Relaxed surfaces of PtNi2Co3 (C2)

Miller indices refer to the conventional cell with roughly a = 4.4 Å, b = 7.6 Å, c = 8.2 Å, beta = 89.5°. A slab's termination, or an adsorbate's site, needn't be the most stable one. Unless it was free, the lattice is the bulk crystal's, which may come from another functional.

A (001) slab (12 Co, 8 Ni and 4 Pt atoms, net moment 28.5 μB), relaxed in RPBE:
24
Lattice="4.4753 0 0 -2.2221 3.8847 0 0 0 28.7819" pbc="T T F"
Pt 1.856 3.202 7.099
Co 1.837 0.622 7.219
Ni -0.389 1.902 7.163
Co 0.363 0.609 9.209
Co 2.604 1.878 9.208
Ni 0.35 3.182 9.209
Co 1.874 0.614 11.19
Ni -0.384 1.928 11.203
Co 1.854 3.184 11.193
Pt 0.345 0.616 13.286
Co 2.585 1.892 13.266
Ni 0.341 3.192 13.294
Co 1.805 0.547 15.516
Ni -0.438 1.85 15.488
Pt 1.8 3.124 15.496
Co 0.32 0.54 17.589
Co 2.561 1.799 17.592
Ni 0.299 3.106 17.579
Co 1.826 0.538 19.574
Ni -0.425 1.846 19.573
Co 1.815 3.113 19.573
Co 2.536 1.827 21.563
Ni 0.32 3.123 21.619
Pt 0.306 0.529 21.683

A (001) slab with O added as an adsorbate (36 Co, 24 Ni, 1 O and 12 Pt atoms, net moment 86.6 μB), relaxed in RPBE with the first 36 atoms held:
73
Lattice="-6.6974 3.8847 0 -0.0312 -7.7694 0 0 0 28.7819" pbc="T T F"
Pt -2.65 -4.567 5.849
Pt -4.872 -0.682 5.849
Pt -0.397 -0.682 5.849
Ni -0.42 -5.867 5.913
Ni -2.642 -1.983 5.913
Ni -4.864 1.902 5.913
Co -4.892 -3.263 5.969
Co -0.416 -3.263 5.969
Co -2.638 0.622 5.969
Co -1.903 -5.891 7.958
Ni -4.157 -4.587 7.959
Co -6.366 -3.276 7.959
Co -1.891 -3.276 7.959
Co -4.125 -2.007 7.958
Ni -6.379 -0.702 7.959
Ni -1.903 -0.702 7.959
Co -4.113 0.609 7.959
Co -6.347 1.878 7.958
Co -2.653 -4.585 9.943
Co -4.855 -3.271 9.94
Co -0.379 -3.271 9.94
Co -4.875 -0.701 9.943
Co -0.399 -0.701 9.943
Co -2.602 0.614 9.94
Ni -0.415 -5.841 9.953
Ni -2.638 -1.956 9.953
Ni -4.86 1.928 9.953
Co -1.921 -5.877 12.016
Ni -4.166 -4.578 12.044
Pt -6.383 -3.269 12.036
Pt -1.908 -3.269 12.036
Co -4.144 -1.993 12.016
Ni -6.388 -0.693 12.044
Ni -1.912 -0.693 12.044
Pt -4.13 0.616 12.036
Co -6.366 1.892 12.016
Ni -0.466 -5.915 14.237
Pt -2.703 -4.64 14.243
Ni -2.687 -2.03 14.236
Pt -4.926 -0.756 14.244
Pt -0.45 -0.757 14.245
Ni -4.909 1.854 14.235
Co -4.921 -3.333 14.263
Co -0.447 -3.331 14.263
Co -2.666 0.551 14.257
Co -1.948 -5.965 16.337
Ni -4.205 -4.658 16.321
Co -6.411 -3.342 16.336
Co -1.932 -3.342 16.344
Co -4.16 -2.08 16.336
Ni -6.431 -0.767 16.326
Ni -1.949 -0.777 16.332
Co -4.146 0.545 16.329
Co -6.385 1.805 16.344
Ni -0.461 -5.912 18.307
Co -2.69 -4.64 18.321
Co -4.901 -3.346 18.303
Co -0.437 -3.324 18.336
Ni -2.67 -2.033 18.335
Co -4.91 -0.756 18.302
Co -0.442 -0.776 18.323
Co -2.641 0.524 18.317
Ni -4.896 1.846 18.308
Co -1.979 -5.936 20.28
Ni -4.197 -4.645 20.334
Co -4.225 -2.043 20.283
Ni -6.388 -0.766 20.343
Pt -6.406 -3.308 20.403
Pt -4.169 0.539 20.404
Co -6.387 1.839 20.417
Pt -1.986 -3.413 20.515
Ni -1.947 -0.733 20.522
O -1.038 -1.906 21.655

A (001) slab with O added as an adsorbate (36 Co, 24 Ni, 1 O and 12 Pt atoms, net moment 87 μB), relaxed in RPBE with the first 36 atoms held:
73
Lattice="-6.6974 3.8847 0 -0.0312 -7.7694 0 0 0 28.7819" pbc="T T F"
Pt -2.65 -4.567 5.849
Pt -4.872 -0.682 5.849
Pt -0.397 -0.682 5.849
Ni -0.42 -5.867 5.913
Ni -2.642 -1.983 5.913
Ni -4.864 1.902 5.913
Co -4.892 -3.263 5.969
Co -0.416 -3.263 5.969
Co -2.638 0.622 5.969
Co -1.903 -5.891 7.958
Ni -4.157 -4.587 7.959
Co -6.366 -3.276 7.959
Co -1.891 -3.276 7.959
Co -4.125 -2.007 7.958
Ni -6.379 -0.702 7.959
Ni -1.903 -0.702 7.959
Co -4.113 0.609 7.959
Co -6.347 1.878 7.958
Co -2.653 -4.585 9.943
Co -4.855 -3.271 9.94
Co -0.379 -3.271 9.94
Co -4.875 -0.701 9.943
Co -0.399 -0.701 9.943
Co -2.602 0.614 9.94
Ni -0.415 -5.841 9.953
Ni -2.638 -1.956 9.953
Ni -4.86 1.928 9.953
Co -1.921 -5.877 12.016
Ni -4.166 -4.578 12.044
Pt -6.383 -3.269 12.036
Pt -1.908 -3.269 12.036
Co -4.144 -1.993 12.016
Ni -6.388 -0.693 12.044
Ni -1.912 -0.693 12.044
Pt -4.13 0.616 12.036
Co -6.366 1.892 12.016
Ni -0.466 -5.917 14.234
Pt -2.704 -4.641 14.245
Ni -2.688 -2.031 14.238
Pt -4.925 -0.757 14.244
Pt -0.451 -0.758 14.246
Ni -4.911 1.852 14.241
Co -4.921 -3.335 14.264
Co -0.447 -3.335 14.265
Co -2.668 0.55 14.262
Co -1.945 -5.963 16.341
Ni -4.202 -4.657 16.329
Co -6.404 -3.343 16.336
Co -1.928 -3.346 16.338
Co -4.168 -2.08 16.339
Ni -6.426 -0.776 16.329
Ni -1.947 -0.771 16.33
Co -4.15 0.539 16.339
Co -6.393 1.803 16.345
Ni -0.462 -5.925 18.308
Co -2.681 -4.669 18.333
Co -0.418 -3.364 18.331
Co -4.921 -3.344 18.33
Ni -2.67 -2.031 18.305
Co -4.934 -0.767 18.324
Co -0.421 -0.746 18.331
Co -2.644 0.561 18.328
Ni -4.898 1.85 18.304
Ni -4.192 -4.639 20.346
Co -4.161 -2.035 20.283
Ni -1.957 -0.761 20.338
Co -6.41 1.842 20.291
Co -2.03 -5.916 20.432
Pt -1.971 -3.301 20.411
Pt -4.18 0.546 20.411
Pt -6.39 -3.401 20.511
Ni -6.395 -0.721 20.507
O -0.631 -5.775 21.63

A (001) slab with O added as an adsorbate (36 Co, 24 Ni, 1 O and 12 Pt atoms, net moment 87.1 μB), relaxed in RPBE with the first 36 atoms held:
73
Lattice="-6.6974 3.8847 0 -0.0312 -7.7694 0 0 0 28.7819" pbc="T T F"
Pt -2.65 -4.567 5.849
Pt -4.872 -0.682 5.849
Pt -0.397 -0.682 5.849
Ni -0.42 -5.867 5.913
Ni -2.642 -1.983 5.913
Ni -4.864 1.902 5.913
Co -4.892 -3.263 5.969
Co -0.416 -3.263 5.969
Co -2.638 0.622 5.969
Co -1.903 -5.891 7.958
Ni -4.157 -4.587 7.959
Co -6.366 -3.276 7.959
Co -1.891 -3.276 7.959
Co -4.125 -2.007 7.958
Ni -6.379 -0.702 7.959
Ni -1.903 -0.702 7.959
Co -4.113 0.609 7.959
Co -6.347 1.878 7.958
Co -2.653 -4.585 9.943
Co -4.855 -3.271 9.94
Co -0.379 -3.271 9.94
Co -4.875 -0.701 9.943
Co -0.399 -0.701 9.943
Co -2.602 0.614 9.94
Ni -0.415 -5.841 9.953
Ni -2.638 -1.956 9.953
Ni -4.86 1.928 9.953
Co -1.921 -5.877 12.016
Ni -4.166 -4.578 12.044
Pt -6.383 -3.269 12.036
Pt -1.908 -3.269 12.036
Co -4.144 -1.993 12.016
Ni -6.388 -0.693 12.044
Ni -1.912 -0.693 12.044
Pt -4.13 0.616 12.036
Co -6.366 1.892 12.016
Ni -0.469 -5.918 14.235
Pt -2.707 -4.645 14.245
Ni -2.691 -2.034 14.238
Pt -4.928 -0.759 14.244
Pt -0.453 -0.759 14.245
Ni -4.913 1.851 14.236
Co -4.925 -3.337 14.268
Co -0.448 -3.336 14.255
Co -2.671 0.547 14.264
Co -1.944 -5.969 16.34
Ni -4.207 -4.666 16.33
Co -6.414 -3.343 16.338
Co -1.932 -3.348 16.338
Co -4.169 -2.082 16.342
Ni -6.431 -0.776 16.327
Ni -1.952 -0.784 16.33
Co -4.16 0.537 16.337
Co -6.389 1.798 16.342
Ni -0.445 -5.906 18.327
Co -2.686 -4.638 18.331
Co -4.908 -3.348 18.306
Co -0.433 -3.34 18.306
Ni -2.678 -2.057 18.327
Co -4.936 -0.767 18.326
Co -0.425 -0.786 18.33
Co -2.651 0.53 18.304
Ni -4.914 1.85 18.33
Co -1.968 -5.969 20.28
Co -4.19 -2.062 20.293
Ni -1.924 -0.733 20.336
Ni -4.18 -4.638 20.352
Pt -6.405 -3.357 20.414
Pt -4.115 0.525 20.409
Co -6.361 1.856 20.437
Pt -2.003 -3.341 20.504
Ni -6.396 -0.788 20.494
O -0.237 -3.302 21.651
